Relaxed structures from a DFT study of Ta at the coincidence interface of Cu(111) with β-Si3N4(0001)

They can include metastable forms and reference structures, such as a clean host or a free molecule. Learned potentials proposed many of the starting structures, and made any amorphous part.

A periodic cell (Cu59N32Si24Ta), relaxed in r2SCAN with the first 23 atoms held:
116
Lattice="7.5849 0 0 -3.7924 6.5687 0 0 0 25.8632" pbc="T T T"
N 2.398 0.211 22.353
N 6.218 1.977 22.353
Si 0.215 2.674 22.405
N 0.006 4.386 22.438
N 2.779 4.402 22.353
Si -1.581 5.061 22.405
Si 1.384 5.423 22.405
Si 2.376 1.151 23.797
Si 5.415 1.488 23.797
N 1.024 2.183 23.835
N 3.799 2.197 23.798
Si 3.604 3.951 23.797
N -2.411 4.607 23.835
N 1.406 6.37 23.835
Cu 0.073 2.855 25.473
Cu -1.353 5.094 25.473
Cu 1.299 5.21 25.473
Cu 3.699 0.677 25.832
Cu 5.165 2.87 25.832
Cu 2.532 3.043 25.832
Cu 1.276 0.68 25.851
Cu 6.373 0.77 25.851
Cu 3.747 5.14 25.851
Cu 0.011 4.34 1.664
Cu 1.275 2.165 1.944
Cu 5.076 4.337 1.949
Cu 1.265 6.515 1.932
Cu 3.8 2.147 1.974
Cu -1.212 2.17 1.96
Cu 2.503 4.366 1.968
Cu -1.261 6.475 1.95
Cu 3.803 6.533 2.001
Cu 0.016 1.388 4.014
Cu 2.533 1.366 4.003
Cu 5.075 1.377 3.992
Cu -1.239 3.578 3.967
Cu 1.258 3.575 3.972
Cu 3.797 3.574 4.005
Cu 0.014 5.729 3.956
Cu -2.517 5.753 4.02
Cu 2.531 5.757 4.011
Cu 3.803 0.596 6.031
Cu 6.333 0.604 6.044
Cu 5.069 2.804 6.04
Cu -1.253 4.979 6.045
Cu 1.266 0.613 6.068
Cu 0.014 2.8 6.053
Cu 2.528 2.805 6.055
Cu 1.277 4.979 6.053
Cu 3.796 4.988 6.069
Cu 1.284 2.032 8.142
Cu 3.792 2.026 8.09
Cu 6.332 2.017 8.08
Cu 0.03 4.2 8.085
Cu 5.045 4.215 8.107
Cu -1.271 6.415 8.088
Cu 1.289 6.406 8.078
Cu 3.791 6.407 8.132
Cu 2.542 4.213 8.172
Cu 0.013 5.604 10.037
Cu 5.076 1.273 10.106
Cu -1.226 3.472 10.072
Cu -2.516 5.619 10.146
Cu 2.546 1.249 10.214
Cu -0.005 1.302 10.179
Cu 2.512 5.628 10.245
Cu 1.294 3.434 10.303
Cu 3.777 3.4 10.263
Cu 3.992 0.294 12.047
Cu 1.161 0.492 12.117
Cu 5.282 2.759 12.122
Cu 6.341 0.482 12.217
Cu 3.997 4.863 12.209
Ta 2.719 2.461 12.724
N 2.504 0.412 13.612
N 6.329 1.999 13.62
Si 0.281 2.767 13.605
N -0.068 4.49 13.552
Si -1.685 5.177 13.553
Si 1.365 5.512 13.597
N 2.652 4.314 13.69
N 3.819 2.282 14.884
Si 5.455 1.548 15.026
Si 3.605 4.024 15.11
N -2.434 4.77 15.105
N 1.422 6.41 15.118
Si 2.429 1.207 15.17
N 1.041 2.219 15.15
N 6.193 2.024 16.533
N 0.009 4.427 16.528
N 2.446 0.268 16.589
Si 0.202 2.715 16.573
N 2.793 4.436 16.569
Si -1.566 5.118 16.562
Si 1.392 5.461 16.56
Si 2.417 1.21 18.04
Si 5.385 1.545 17.998
N 1.003 2.204 18.022
N 3.801 2.238 17.965
Si 3.607 3.954 18.017
N -2.401 4.662 18.006
N 1.421 6.393 18.016
N 2.399 0.247 19.466
N 6.205 1.991 19.455
Si 0.202 2.694 19.483
N 0.009 4.409 19.463
N 2.796 4.425 19.461
Si -1.573 5.093 19.476
Si 1.393 5.441 19.474
Si 2.41 1.181 20.927
Si 5.382 1.519 20.915
N 1.01 2.195 20.921
N 3.798 2.209 20.917
Si 3.605 3.926 20.916
N -2.401 4.628 20.916
N 1.411 6.369 20.924

A periodic cell (Cu59N32Si24Ta), relaxed in r2SCAN with the first 23 atoms held:
116
Lattice="7.5849 0 0 -3.7924 6.5687 0 0 0 25.8632" pbc="T T T"
N 2.398 0.211 22.353
N 6.218 1.977 22.353
Si 0.215 2.674 22.405
N 0.006 4.386 22.438
N 2.779 4.402 22.353
Si -1.581 5.061 22.405
Si 1.384 5.423 22.405
Si 2.376 1.151 23.797
Si 5.415 1.488 23.797
N 1.024 2.183 23.835
N 3.799 2.197 23.798
Si 3.604 3.951 23.797
N -2.411 4.607 23.835
N 1.406 6.37 23.835
Cu 0.073 2.855 25.473
Cu -1.353 5.094 25.473
Cu 1.299 5.21 25.473
Cu 3.699 0.677 25.832
Cu 5.165 2.87 25.832
Cu 2.532 3.043 25.832
Cu 1.276 0.68 25.851
Cu 6.373 0.77 25.851
Cu 3.747 5.14 25.851
Cu 0.017 4.397 1.661
Cu 5.064 0.007 1.94
Cu 1.279 2.218 1.938
Cu -2.493 4.394 1.933
Cu 0.014 0.016 1.996
Cu -1.199 2.227 1.953
Cu 3.809 2.208 1.968
Cu 2.507 4.424 1.955
Cu -1.253 6.535 1.955
Cu 0.028 1.495 4.004
Cu 2.549 1.474 3.983
Cu 5.089 1.489 3.99
Cu -1.222 3.693 3.96
Cu 1.263 3.689 3.955
Cu 3.816 3.687 3.982
Cu 0.024 5.846 3.963
Cu -2.5 5.86 4.006
Cu 2.542 5.868 4.008
Cu 1.296 0.771 6.045
Cu 3.823 0.761 6.035
Cu 6.354 0.771 6.044
Cu 0.026 2.966 6.045
Cu 2.551 2.958 5.992
Cu 5.093 2.971 6.03
Cu 1.283 5.15 6.045
Cu 3.828 5.152 6.041
Cu -1.232 5.15 6.054
Cu 2.575 4.41 8.045
Cu 0.051 0.051 8.087
Cu 2.561 0.056 8.126
Cu 5.1 0.059 8.09
Cu -1.243 2.238 8.095
Cu 1.313 2.244 8.066
Cu 3.818 2.247 8.058
Cu -2.497 4.439 8.114
Cu 0.028 4.429 8.11
Cu 0.051 1.567 10.107
Cu 1.306 3.72 10.111
Cu 2.591 5.83 10.08
Cu 0.077 5.889 10.143
Cu 5.046 1.543 10.156
Cu 2.565 1.552 10.166
Cu -1.223 3.727 10.158
Cu 3.829 3.702 10.151
Cu -2.469 5.919 10.224
Cu 3.719 0.664 12.208
Ta 6.305 0.747 12.175
Cu 1.245 0.938 12.235
Cu 2.482 3.064 12.206
Cu 5.14 3.082 12.216
Cu 3.951 5.152 12.221
N -0.019 4.359 13.524
Si 0.296 2.651 13.63
Si -1.655 4.997 13.608
Si 1.304 5.494 13.643
N 2.439 0.151 13.653
N 6.203 2.017 13.698
N 2.704 4.441 13.657
N 3.763 2.211 15.01
Si 2.404 1.135 15.079
Si 5.334 1.522 15.139
N 1.01 2.163 15.136
Si 3.561 3.934 15.082
N -2.432 4.602 15.132
N 1.358 6.378 15.167
N -0.009 4.378 16.541
N 2.387 0.22 16.558
N 6.188 1.971 16.573
Si 0.19 2.666 16.572
N 2.775 4.398 16.564
Si -1.593 5.068 16.565
Si 1.373 5.41 16.588
Si 2.402 1.162 18.009
Si 5.37 1.508 18.027
N 0.998 2.174 18.021
N 3.787 2.194 17.999
Si 3.59 3.91 18.011
N -2.417 4.617 18.023
N 1.402 6.356 18.037
N 2.385 0.22 19.463
N 6.205 1.965 19.47
Si 0.2 2.67 19.479
N -0.001 4.383 19.479
N 2.786 4.397 19.466
Si -1.585 5.067 19.476
Si 1.384 5.412 19.486
Si 2.406 1.168 20.912
Si 5.378 1.506 20.918
N 1.009 2.183 20.927
N 3.795 2.195 20.933
Si 3.602 3.911 20.913
N -2.406 4.615 20.929
N 1.406 6.357 20.931

A periodic cell (Cu60N32Si24Ta), relaxed in r2SCAN with the first 23 atoms held:
117
Lattice="7.5849 0 0 -3.7924 6.5687 0 0 0 25.8632" pbc="T T T"
N 2.398 0.211 22.353
N 6.218 1.977 22.353
Si 0.215 2.674 22.405
N 0.006 4.386 22.438
N 2.779 4.402 22.353
Si -1.581 5.061 22.405
Si 1.384 5.423 22.405
Si 2.376 1.151 23.797
Si 5.415 1.488 23.797
N 1.024 2.183 23.835
N 3.799 2.197 23.798
Si 3.604 3.951 23.797
N -2.411 4.607 23.835
N 1.406 6.37 23.835
Cu 0.073 2.855 25.473
Cu -1.353 5.094 25.473
Cu 1.299 5.21 25.473
Cu 3.699 0.677 25.832
Cu 5.165 2.87 25.832
Cu 2.532 3.043 25.832
Cu 1.276 0.68 25.851
Cu 6.373 0.77 25.851
Cu 3.747 5.14 25.851
Cu 0.006 4.386 1.658
Cu -1.21 2.217 1.95
Cu 1.265 2.209 1.929
Cu -2.508 4.384 1.928
Cu 2.493 4.418 1.949
Cu -1.264 6.524 1.949
Cu 1.261 6.564 1.929
Cu 0.006 0.007 1.99
Cu 3.798 2.197 1.956
Cu -1.245 3.674 3.944
Cu 1.243 3.667 3.941
Cu 0.005 5.824 3.944
Cu 0.008 1.477 3.999
Cu 2.527 1.459 3.969
Cu 5.068 1.471 3.968
Cu 3.788 3.667 3.967
Cu -2.523 5.84 3.998
Cu 2.52 5.85 3.997
Cu 1.268 0.741 6.025
Cu 3.802 0.731 5.997
Cu 6.318 0.744 6.025
Cu -0.002 2.94 6.028
Cu 2.516 2.925 5.995
Cu 5.059 2.943 5.995
Cu -1.256 5.117 6.028
Cu 1.256 5.113 6.027
Cu 3.79 5.116 6.024
Cu 3.79 2.2 8.03
Cu -0.004 0.012 8.052
Cu 2.548 0.027 8.059
Cu 5.069 0.01 8.063
Cu 1.251 2.19 8.063
Cu 6.292 2.214 8.058
Cu -2.538 4.405 8.063
Cu -0.005 4.392 8.096
Cu 2.525 4.363 8.059
Cu -0.108 1.485 10.082
Cu 2.529 1.519 10.105
Cu 5.007 1.455 10.109
Cu 1.227 3.628 10.12
Cu 3.823 3.633 10.105
Cu -1.286 3.706 10.118
Cu 0.038 5.843 10.117
Cu 2.561 5.755 10.084
Cu -2.473 5.935 10.081
Cu 6.095 0.478 12.061
Cu 1.147 1.067 12.057
Cu 4.135 5.054 12.06
Cu 3.65 0.656 12.171
Cu 5.204 2.85 12.171
Cu 2.525 3.095 12.171
Si 0.331 2.672 13.526
N 0.004 4.389 13.536
Si -1.647 4.963 13.526
Si 1.327 5.531 13.527
N 2.302 0.138 13.738
N 6.328 1.937 13.739
N 2.758 4.523 13.738
Ta 0.003 0.01 14.113
N 3.796 2.199 15.023
Si 2.467 1.129 15.119
Si 5.388 1.582 15.12
N 0.979 2.043 15.128
Si 3.535 3.885 15.119
N -2.514 4.717 15.128
N 1.547 6.405 15.129
N 0.004 4.388 16.478
N 2.447 0.219 16.588
N 6.186 2.019 16.589
Si 0.201 2.669 16.572
N 2.758 4.357 16.588
Si -1.582 5.077 16.572
Si 1.395 5.417 16.573
Si 2.416 1.17 18.038
Si 5.378 1.516 18.039
N 1.005 2.174 18.015
N 3.797 2.198 18.003
Si 3.598 3.908 18.038
N -2.412 4.628 18.015
N 1.422 6.36 18.016
N 0.005 4.387 19.446
N 2.391 0.223 19.471
N 6.211 1.966 19.472
Si 0.204 2.672 19.484
N 2.791 4.403 19.471
Si -1.579 5.072 19.483
Si 1.39 5.417 19.484
Si 2.41 1.171 20.928
Si 5.38 1.508 20.929
N 1.013 2.189 20.919
N 3.798 2.197 20.919
Si 3.604 3.912 20.928
N -2.401 4.613 20.919
N 1.405 6.358 20.92

A periodic cell (Cu59N32Si24Ta), relaxed in r2SCAN with the first 23 atoms held:
116
Lattice="7.5849 0 0 -3.7924 6.5687 0 0 0 25.8632" pbc="T T T"
N 2.398 0.211 22.353
N 6.218 1.977 22.353
Si 0.215 2.674 22.405
N 0.006 4.386 22.438
N 2.779 4.402 22.353
Si -1.581 5.061 22.405
Si 1.384 5.423 22.405
Si 2.376 1.151 23.797
Si 5.415 1.488 23.797
N 1.024 2.183 23.835
N 3.799 2.197 23.798
Si 3.604 3.951 23.797
N -2.411 4.607 23.835
N 1.406 6.37 23.835
Cu 0.073 2.855 25.473
Cu -1.353 5.094 25.473
Cu 1.299 5.21 25.473
Cu 3.699 0.677 25.832
Cu 5.165 2.87 25.832
Cu 2.532 3.043 25.832
Cu 1.276 0.68 25.851
Cu 6.373 0.77 25.851
Cu 3.747 5.14 25.851
Cu -0.029 4.401 1.671
Cu 1.23 2.225 1.948
Cu 5.018 0.013 1.952
Cu 7.561 0.019 2.009
Cu -1.252 2.227 1.975
Cu 3.762 2.212 1.981
Cu 2.458 4.432 1.959
Cu 5.042 4.395 1.956
Cu -1.296 6.545 1.974
Cu -0.061 1.504 4.032
Cu 2.458 1.496 4.021
Cu 4.997 1.499 4.014
Cu -1.311 3.7 3.991
Cu 1.178 3.698 3.977
Cu 3.715 3.696 4.012
Cu -2.59 5.87 4.04
Cu -0.06 5.857 3.993
Cu 2.454 5.879 4.027
Cu 1.155 0.794 6.093
Cu 3.696 0.778 6.065
Cu 6.22 0.781 6.074
Cu -0.092 2.977 6.086
Cu 2.412 2.982 6.087
Cu 4.957 2.982 6.052
Cu -1.356 5.159 6.081
Cu 1.165 5.156 6.092
Cu 3.679 5.164 6.087
Cu 2.382 0.086 8.116
Cu 4.941 0.074 8.13
Cu 6.18 2.245 8.107
Cu 3.666 2.263 8.115
Cu -0.105 4.432 8.148
Cu 4.899 4.459 8.108
Cu 7.432 0.062 8.151
Cu 1.128 2.277 8.21
Cu 2.373 4.431 8.232
Cu -1.433 3.756 10.071
Cu -0.155 5.909 10.087
Cu 4.914 1.528 10.196
Cu -0.172 1.557 10.211
Cu 2.424 1.604 10.201
Cu 3.631 3.709 10.239
Cu -2.664 5.955 10.19
Cu 2.334 5.839 10.285
Ta 0.901 3.722 11.128
Cu 3.799 0.56 12.186
Cu 6.247 0.624 12.24
Cu 1.227 0.976 12.209
Cu 5.324 3.023 12.18
Cu 3.975 5.144 12.234
Cu 2.856 2.849 12.492
N 0.096 4.356 13.277
Si -1.623 4.991 13.548
N 2.464 0.129 13.634
Si 0.305 2.596 13.613
Si 1.453 5.516 13.601
N 6.264 2.023 13.671
N 2.782 4.428 13.702
N 3.811 2.189 14.966
Si 2.444 1.116 15.061
Si 5.411 1.522 15.076
N 1.061 2.164 15.117
Si 3.638 3.916 15.097
N -2.342 4.566 15.104
N 1.411 6.369 15.117
N 2.424 0.212 16.547
N 0.046 4.369 16.488
Si -1.538 5.059 16.548
N 6.225 1.956 16.551
Si 0.226 2.652 16.552
N 2.839 4.403 16.556
Si 1.427 5.403 16.552
Si 2.431 1.159 18
Si 5.401 1.499 18.003
N 1.026 2.171 18.009
N 3.818 2.19 17.979
Si 3.632 3.908 18.01
N -2.37 4.607 18.006
N 1.43 6.346 18.007
N 2.405 0.22 19.456
N 6.223 1.956 19.456
Si 0.219 2.664 19.469
N 0.024 4.379 19.461
N 2.814 4.4 19.455
Si -1.56 5.066 19.471
Si 1.407 5.41 19.469
Si 2.415 1.167 20.911
Si 5.39 1.503 20.909
N 1.016 2.183 20.924
N 3.806 2.194 20.925
Si 3.612 3.912 20.914
N -2.392 4.614 20.92
N 1.417 6.352 20.919

A periodic cell (Cu59N32Si24Ta), relaxed in r2SCAN with the first 23 atoms held:
116
Lattice="7.5849 0 0 -3.7924 6.5687 0 0 0 25.8632" pbc="T T T"
N 2.398 0.211 22.353
N 6.218 1.977 22.353
Si 0.215 2.674 22.405
N 0.006 4.386 22.438
N 2.779 4.402 22.353
Si -1.581 5.061 22.405
Si 1.384 5.423 22.405
Si 2.376 1.151 23.797
Si 5.415 1.488 23.797
N 1.024 2.183 23.835
N 3.799 2.197 23.798
Si 3.604 3.951 23.797
N -2.411 4.607 23.835
N 1.406 6.37 23.835
Cu 0.073 2.855 25.473
Cu -1.353 5.094 25.473
Cu 1.299 5.21 25.473
Cu 3.699 0.677 25.832
Cu 5.165 2.87 25.832
Cu 2.532 3.043 25.832
Cu 1.276 0.68 25.851
Cu 6.373 0.77 25.851
Cu 3.747 5.14 25.851
Cu -0.019 4.387 1.669
Cu 1.234 2.216 1.931
Cu 5.047 4.381 1.948
Cu 1.237 6.567 1.943
Cu 7.569 0.007 1.999
Cu -1.243 2.214 1.966
Cu 3.776 2.199 1.974
Cu 2.469 4.417 1.954
Cu -1.287 6.524 1.952
Cu -0.046 1.479 4.012
Cu 2.471 1.462 3.97
Cu 5.017 1.471 4.005
Cu -1.298 3.673 3.975
Cu 1.193 3.671 3.962
Cu 3.737 3.669 4.005
Cu -2.571 5.842 4.016
Cu -0.046 5.829 3.968
Cu 2.474 5.852 4.011
Cu 1.185 0.749 6.044
Cu 3.71 0.747 6.021
Cu 2.445 2.925 6.024
Cu 1.186 5.123 6.048
Cu 6.252 0.747 6.062
Cu -0.076 2.938 6.062
Cu 4.992 2.942 6.057
Cu -1.335 5.121 6.061
Cu 3.723 5.129 6.058
Cu 2.411 0.039 8.093
Cu 4.949 0.041 8.075
Cu 7.486 0.023 8.139
Cu 1.166 2.192 8.104
Cu 3.695 2.211 8.091
Cu 6.227 2.204 8.142
Cu -0.097 4.39 8.108
Cu 2.443 4.375 8.087
Cu 4.954 4.407 8.124
Cu -0.191 5.843 10.09
Cu 2.429 1.506 10.196
Cu 4.92 1.527 10.207
Cu 1.106 3.62 10.15
Cu -1.378 3.692 10.164
Cu 3.71 3.652 10.216
Cu -2.632 5.877 10.204
Cu -0.111 1.504 10.255
Ta 2.323 5.838 10.299
Cu 3.785 0.571 12.2
Cu 2.355 3.04 12.218
Cu 6.237 0.681 12.314
Cu 1.171 0.876 12.256
Cu 5.168 2.984 12.278
Cu 3.974 5.094 12.275
N 0.036 4.418 13.524
N 2.437 0.172 13.641
Si -1.605 5.018 13.638
Si 1.415 5.501 13.618
N 6.273 2.09 13.7
Si 0.31 2.696 13.651
N 2.735 4.374 13.672
N 3.823 2.193 15.005
Si 2.442 1.151 15.077
Si 5.423 1.541 15.098
N 1.059 2.189 15.142
Si 3.601 3.907 15.092
N -2.402 4.61 15.139
N 1.441 6.389 15.124
N 0.024 4.393 16.532
N 2.418 0.229 16.556
N 6.227 1.978 16.574
Si 0.224 2.678 16.573
N 2.806 4.395 16.561
Si -1.561 5.078 16.57
Si 1.412 5.421 16.56
Si 2.428 1.17 18.008
Si 5.397 1.513 18.014
N 1.026 2.184 18.027
N 3.813 2.2 18
Si 3.613 3.915 18.011
N -2.394 4.624 18.022
N 1.428 6.361 18.018
N 2.402 0.226 19.463
N 6.22 1.966 19.469
Si 0.215 2.674 19.478
N 0.014 4.387 19.477
N 2.801 4.404 19.462
Si -1.569 5.072 19.478
Si 1.398 5.418 19.473
Si 2.414 1.171 20.912
Si 5.386 1.506 20.911
N 1.016 2.186 20.931
N 3.803 2.198 20.935
Si 3.608 3.914 20.912
N -2.399 4.618 20.927
N 1.413 6.357 20.927

A periodic cell (Cu59N32Si24Ta), relaxed in r2SCAN with the first 23 atoms held:
116
Lattice="7.5849 0 0 -3.7924 6.5687 0 0 0 25.8632" pbc="T T T"
N 2.398 0.211 22.353
N 6.218 1.977 22.353
Si 0.215 2.674 22.405
N 0.006 4.386 22.438
N 2.779 4.402 22.353
Si -1.581 5.061 22.405
Si 1.384 5.423 22.405
Si 2.376 1.151 23.797
Si 5.415 1.488 23.797
N 1.024 2.183 23.835
N 3.799 2.197 23.798
Si 3.604 3.951 23.797
N -2.411 4.607 23.835
N 1.406 6.37 23.835
Cu 0.073 2.855 25.473
Cu -1.353 5.094 25.473
Cu 1.299 5.21 25.473
Cu 3.699 0.677 25.832
Cu 5.165 2.87 25.832
Cu 2.532 3.043 25.832
Cu 1.276 0.68 25.851
Cu 6.373 0.77 25.851
Cu 3.747 5.14 25.851
Cu -0.005 4.389 1.663
Cu 5.039 0 1.945
Cu 1.252 2.214 1.937
Cu -2.53 4.386 1.937
Cu -0.006 0.009 2.003
Cu -1.228 2.212 1.955
Cu 3.785 2.199 1.972
Cu 2.48 4.419 1.959
Cu -1.276 6.528 1.957
Cu -1.272 3.679 3.933
Cu -0.021 1.483 4.014
Cu 2.499 1.467 3.99
Cu 5.043 1.478 4.003
Cu 1.22 3.677 3.963
Cu 3.761 3.675 3.999
Cu -2.552 5.847 4.015
Cu -0.019 5.834 3.971
Cu 2.495 5.859 4.023
Cu 3.76 0.739 6.03
Cu 1.214 0.75 6.047
Cu 2.478 2.946 6.031
Cu -0.06 2.958 6.026
Cu 5.032 2.956 6.025
Cu -1.303 5.114 6.027
Cu 6.284 0.752 6.082
Cu 1.226 5.128 6.071
Cu 3.751 5.136 6.078
Cu 3.764 2.224 8.05
Cu 5.011 0.028 8.133
Cu 1.164 2.228 8.05
Cu 6.259 2.211 8.134
Cu -0.064 4.408 8.102
Cu 2.49 4.405 8.144
Cu 4.999 4.41 8.115
Cu -1.337 6.566 8.058
Cu 7.527 0.023 8.169
Cu 1.161 3.732 10.145
Cu -0.058 5.855 10.146
Cu -0.104 1.51 10.246
Ta 2.453 1.541 10.152
Cu 5.006 1.476 10.218
Cu -1.315 3.699 10.163
Cu 3.789 3.702 10.216
Cu 2.458 5.838 10.267
Cu -2.562 5.854 10.257
Cu 2.405 3.046 12.239
Cu 6.211 0.618 12.267
Cu 3.754 0.655 12.263
Cu 1.17 0.871 12.296
Cu 5.126 2.98 12.267
Cu 3.931 5.12 12.275
N 0.023 4.409 13.505
Si 0.298 2.695 13.649
Si -1.628 4.993 13.625
Si 1.394 5.504 13.635
N 2.419 0.145 13.672
N 6.271 2.054 13.661
N 2.721 4.398 13.694
N 3.814 2.193 14.995
Si 2.434 1.146 15.089
Si 5.417 1.537 15.085
N 1.052 2.19 15.138
Si 3.589 3.911 15.096
N -2.405 4.591 15.139
N 1.419 6.391 15.14
N 0.019 4.392 16.532
N 2.406 0.226 16.562
N 6.221 1.977 16.563
Si 0.218 2.678 16.573
N 2.8 4.396 16.568
Si -1.568 5.072 16.569
Si 1.406 5.421 16.569
Si 2.422 1.169 18.012
Si 5.393 1.514 18.01
N 1.02 2.184 18.025
N 3.808 2.198 17.995
Si 3.609 3.913 18.014
N -2.396 4.62 18.023
N 1.424 6.362 18.023
N 2.398 0.225 19.465
N 6.217 1.967 19.465
Si 0.212 2.674 19.478
N 0.013 4.388 19.477
N 2.799 4.403 19.465
Si -1.572 5.071 19.478
Si 1.397 5.418 19.477
Si 2.412 1.171 20.913
Si 5.385 1.507 20.911
N 1.014 2.186 20.93
N 3.802 2.197 20.933
Si 3.607 3.914 20.913
N -2.399 4.617 20.927
N 1.412 6.358 20.928

A slab (Cu60N32Si24Ta, net moment 1 μB), relaxed in r2SCAN with the first 23 atoms held:
117
Lattice="7.5849 0 0 -3.7924 6.5687 0 0 0 37.65" pbc="T T F"
N 2.398 0.211 15.464
N 6.218 1.977 15.464
Si 0.215 2.674 15.516
N 0.006 4.386 15.549
N 2.779 4.402 15.464
Si -1.581 5.061 15.516
Si 1.384 5.423 15.516
Si 2.376 1.151 16.909
Si 5.415 1.488 16.909
N 1.024 2.183 16.947
N 3.798 2.197 16.91
Si 3.604 3.951 16.909
N -2.411 4.607 16.947
N 1.406 6.37 16.947
Cu 0.073 2.856 18.585
Cu -1.353 5.094 18.585
Cu 1.298 5.21 18.585
Cu 3.698 0.677 18.944
Cu 5.165 2.87 18.944
Cu 2.532 3.043 18.944
Cu 1.276 0.68 18.962
Cu 6.373 0.77 18.962
Cu 3.747 5.14 18.962
Ta 0.112 0.154 6.152
N 0.071 4.365 6.56
Si 0.363 2.619 6.685
N 1.987 0.082 6.84
N 6.488 1.633 6.849
Si -1.542 4.934 6.802
N 3.016 4.953 6.837
Si 1.372 5.497 6.781
N 3.793 2.217 7.95
Si 2.402 1.179 8.166
Si 5.377 1.5 8.164
Si 3.635 3.954 8.151
N 1.133 2.338 8.266
N -2.284 4.399 8.276
N 1.182 6.382 8.264
N 2.355 0.226 9.64
N 6.225 1.919 9.64
N 2.836 4.455 9.628
Si 0.212 2.672 9.673
N 0.018 4.379 9.7
Si -1.554 5.058 9.696
Si 1.382 5.416 9.684
Si 2.405 1.166 11.102
Si 5.388 1.507 11.102
N 1.008 2.18 11.135
N 3.797 2.199 11.053
Si 3.605 3.921 11.097
N -2.398 4.615 11.138
N 1.408 6.357 11.136
N 2.397 0.226 12.563
N 6.205 1.967 12.563
Si 0.204 2.671 12.586
N 0.007 4.385 12.6
N 2.795 4.399 12.559
Si -1.574 5.071 12.592
Si 1.391 5.414 12.588
Si 2.409 1.169 14.018
Si 5.383 1.507 14.018
N 1.008 2.181 14.037
N 3.798 2.197 14.033
Si 3.603 3.914 14.016
N -2.405 4.62 14.039
N 1.415 6.357 14.038
Cu 0.005 4.387 20.654
Cu -1.215 2.215 20.94
Cu 1.266 2.21 20.926
Cu -2.511 4.383 20.927
Cu 2.495 4.416 20.94
Cu -1.267 6.528 20.94
Cu 1.258 6.567 20.927
Cu 0.004 0.008 20.981
Cu 3.797 2.197 20.958
Cu 0.002 1.477 23.006
Cu 2.522 1.46 22.987
Cu 5.067 1.471 22.989
Cu -1.251 3.67 22.96
Cu 1.245 3.67 22.956
Cu 3.783 3.669 22.988
Cu -2.527 5.843 23.007
Cu -0.002 5.832 22.959
Cu 2.52 5.85 23.005
Cu 3.792 0.737 25.037
Cu -0.002 2.937 25.049
Cu 2.516 2.931 25.035
Cu 5.053 2.938 25.036
Cu 1.253 5.121 25.049
Cu 1.254 0.742 25.061
Cu 6.319 0.737 25.062
Cu -1.266 5.117 25.051
Cu 3.79 5.125 25.061
Cu 2.519 0.012 27.103
Cu 5.047 0.011 27.11
Cu 7.575 0.014 27.141
Cu -1.272 2.205 27.1
Cu 1.253 2.206 27.111
Cu 3.782 2.203 27.096
Cu -2.535 4.395 27.112
Cu -0.01 4.392 27.124
Cu 2.517 4.394 27.1
Cu 2.497 1.465 29.137
Cu 5.06 1.467 29.137
Cu 3.777 3.685 29.137
Cu -0.016 1.512 29.185
Cu -1.263 3.674 29.186
Cu 1.235 3.676 29.188
Cu -2.512 5.839 29.184
Cu -0.015 5.836 29.186
Cu 2.483 5.835 29.186
Cu 1.248 0.746 31.134
Cu 6.308 0.743 31.135
Cu 3.779 0.787 31.123
Cu 2.553 2.912 31.123
Cu 5.005 2.912 31.122
Cu 3.782 5.127 31.135
